Relaxed structures: Fm-3m KF(100) on P-43m Cu3NbS4(100)

4 cells of KF(100) on 2 of Cu3NbS4(100), with [01-1] along [011]; the film is strained by +3.2% and +3.2% in the plane and −1.0% along its normal. The learned potential PET-MAD placed the film on the substrate, for up to three pairs of terminations. DFT then relaxed up to 6 Å on each side of the interface, with the rest of the substrate held and the rest of the film rigid, and the same atoms of each slab alone.

The interface (24 Cu, 28 F, 28 K, 8 Nb and 32 S atoms), relaxed in r2SCAN+rVV10:
120
Lattice="5.4478 5.4478 0 -5.4478 5.4478 0 0 0 53.76" pbc="T T F"
Cu 2.723 2.729 7.443
S 1.376 1.378 8.603
S -1.334 4.114 8.606
S 1.337 6.786 8.604
S -1.372 9.522 8.601
Nb -2.721 2.725 9.786
Cu 0 2.785 9.935
Cu -2.665 5.447 9.933
Cu 2.659 5.452 9.934
Cu 0.005 8.108 9.937
Nb 2.727 2.726 9.971
S 4.041 6.854 11.186
S 1.407 9.488 11.187
S 1.392 4.055 11.291
S -1.394 6.839 11.293
Cu -2.723 2.725 12.584
Cu 2.723 2.725 12.657
S 1.389 1.389 14.009
S -1.389 4.059 14.009
S 4.058 4.059 14.009
S 1.389 6.837 14.009
Nb -2.724 2.724 15.343
Cu 0 2.724 15.343
Nb 2.724 2.724 15.343
Cu -2.724 5.448 15.343
Cu 2.724 5.448 15.343
Cu 0 8.172 15.343
S -1.389 1.389 16.678
S -4.059 4.059 16.678
S 1.389 4.059 16.678
S -1.389 6.837 16.678
Cu -2.724 2.724 18.067
Cu 2.724 2.724 18.067
S 1.389 1.389 19.456
S -1.389 4.059 19.456
S 4.058 4.059 19.456
S 1.389 6.837 19.456
Nb -2.724 2.724 20.791
Cu 0 2.724 20.791
Nb 2.724 2.724 20.791
Cu -2.724 5.448 20.791
Cu 2.724 5.448 20.791
Cu 0 8.172 20.791
S -1.389 1.389 22.126
S -4.059 4.059 22.126
S 1.389 4.059 22.126
S -1.389 6.837 22.126
Cu -2.723 2.725 23.476
Cu 2.726 2.726 23.557
S -1.383 4.064 24.835
S 1.387 6.835 24.837
S 1.411 1.41 24.946
S 4.042 4.042 24.945
Nb -2.721 2.726 26.162
Cu 0.008 2.792 26.188
Cu 2.661 5.444 26.189
Cu -2.654 5.456 26.187
Cu -0.003 8.11 26.188
Nb 2.726 2.726 26.349
S -1.389 1.395 27.529
S -4.053 4.06 27.529
S 1.331 4.122 27.535
S -1.326 6.779 27.535
Cu -2.717 2.732 28.744
F -2.712 2.738 30.616
K 0.15 2.742 30.565
K 2.729 5.321 30.569
K -2.707 5.599 30.57
K -0.13 8.175 30.566
F 0.009 0.012 30.68
F 0.012 5.461 30.709
F 2.735 2.736 30.767
K -2.706 2.74 33.245
F 0.004 2.739 33.209
K -5.428 5.465 33.225
F -2.709 5.451 33.21
K 0.015 5.463 33.238
F 2.741 5.477 33.21
F 0.029 8.189 33.209
K 2.745 2.746 33.289
F 0.013 0.017 35.851
F -2.711 2.74 35.851
K 0.013 2.74 35.851
F 2.737 2.74 35.851
K -2.711 5.464 35.851
F 0.013 5.464 35.851
K 2.737 5.464 35.851
K 0.013 8.188 35.851
K 0.013 0.017 38.463
K -2.711 2.74 38.463
F 0.013 2.74 38.463
K 2.737 2.74 38.463
F -2.711 5.464 38.463
K 0.013 5.464 38.463
F 2.737 5.464 38.463
F 0.013 8.188 38.463
F 0.013 0.017 41.076
F -2.711 2.74 41.076
K 0.013 2.74 41.076
F 2.737 2.74 41.076
K -2.711 5.464 41.076
F 0.013 5.464 41.076
K 2.737 5.464 41.076
K 0.013 8.188 41.076
K 0.023 0.024 43.693
K -2.701 2.748 43.693
F 0.01 2.742 43.705
K 2.747 2.748 43.693
F -2.714 5.465 43.705
K 0.023 5.472 43.693
F 2.734 5.465 43.705
F 0.01 8.189 43.705
F 0.011 0.014 46.289
F -2.713 2.738 46.289
K 0.013 2.74 46.308
F 2.735 2.738 46.289
K -2.711 5.464 46.308
F 0.011 5.461 46.289
K 2.736 5.464 46.308
K 0.013 8.188 46.308

The strained slab of Fm-3m KF(100) alone (28 F and 28 K atoms), relaxed in r2SCAN+rVV10:
56
Lattice="5.4478 5.4478 0 -5.4478 5.4478 0 0 0 28.8" pbc="T T F"
F 0.012 0.018 6.573
F -2.712 2.742 6.573
K 0.012 2.742 6.556
F 2.736 2.742 6.573
K -2.711 5.466 6.556
F 0.012 5.466 6.573
K 2.736 5.466 6.556
K 0.013 8.19 6.556
K 0.013 0.018 9.174
K -2.711 2.742 9.174
F 0.012 2.742 9.164
K 2.737 2.742 9.174
F -2.712 5.466 9.164
K 0.013 5.466 9.174
F 2.736 5.466 9.164
F 0.012 8.19 9.164
F 0.013 0.018 11.787
F -2.711 2.742 11.787
K 0.013 2.742 11.787
F 2.737 2.742 11.787
K -2.711 5.466 11.787
F 0.013 5.466 11.787
K 2.737 5.466 11.787
K 0.013 8.19 11.787
K 0.013 0.018 14.399
K -2.711 2.742 14.399
F 0.013 2.742 14.399
K 2.737 2.742 14.399
F -2.711 5.466 14.399
K 0.013 5.466 14.399
F 2.737 5.466 14.399
F 0.013 8.19 14.399
F 0.013 0.018 17.012
F -2.711 2.742 17.012
K 0.013 2.742 17.012
F 2.737 2.742 17.012
K -2.711 5.466 17.012
F 0.013 5.466 17.012
K 2.737 5.466 17.012
K 0.013 8.19 17.012
K 0.023 0.026 19.629
K -2.701 2.75 19.629
F 0.01 2.743 19.641
K 2.747 2.75 19.629
F -2.714 5.467 19.641
K 0.023 5.474 19.629
F 2.734 5.467 19.641
F 0.01 8.191 19.641
F 0.011 0.015 22.225
F -2.713 2.739 22.225
K 0.013 2.742 22.245
F 2.735 2.739 22.225
K -2.711 5.466 22.245
F 0.011 5.463 22.225
K 2.736 5.466 22.245
K 0.012 8.19 22.245
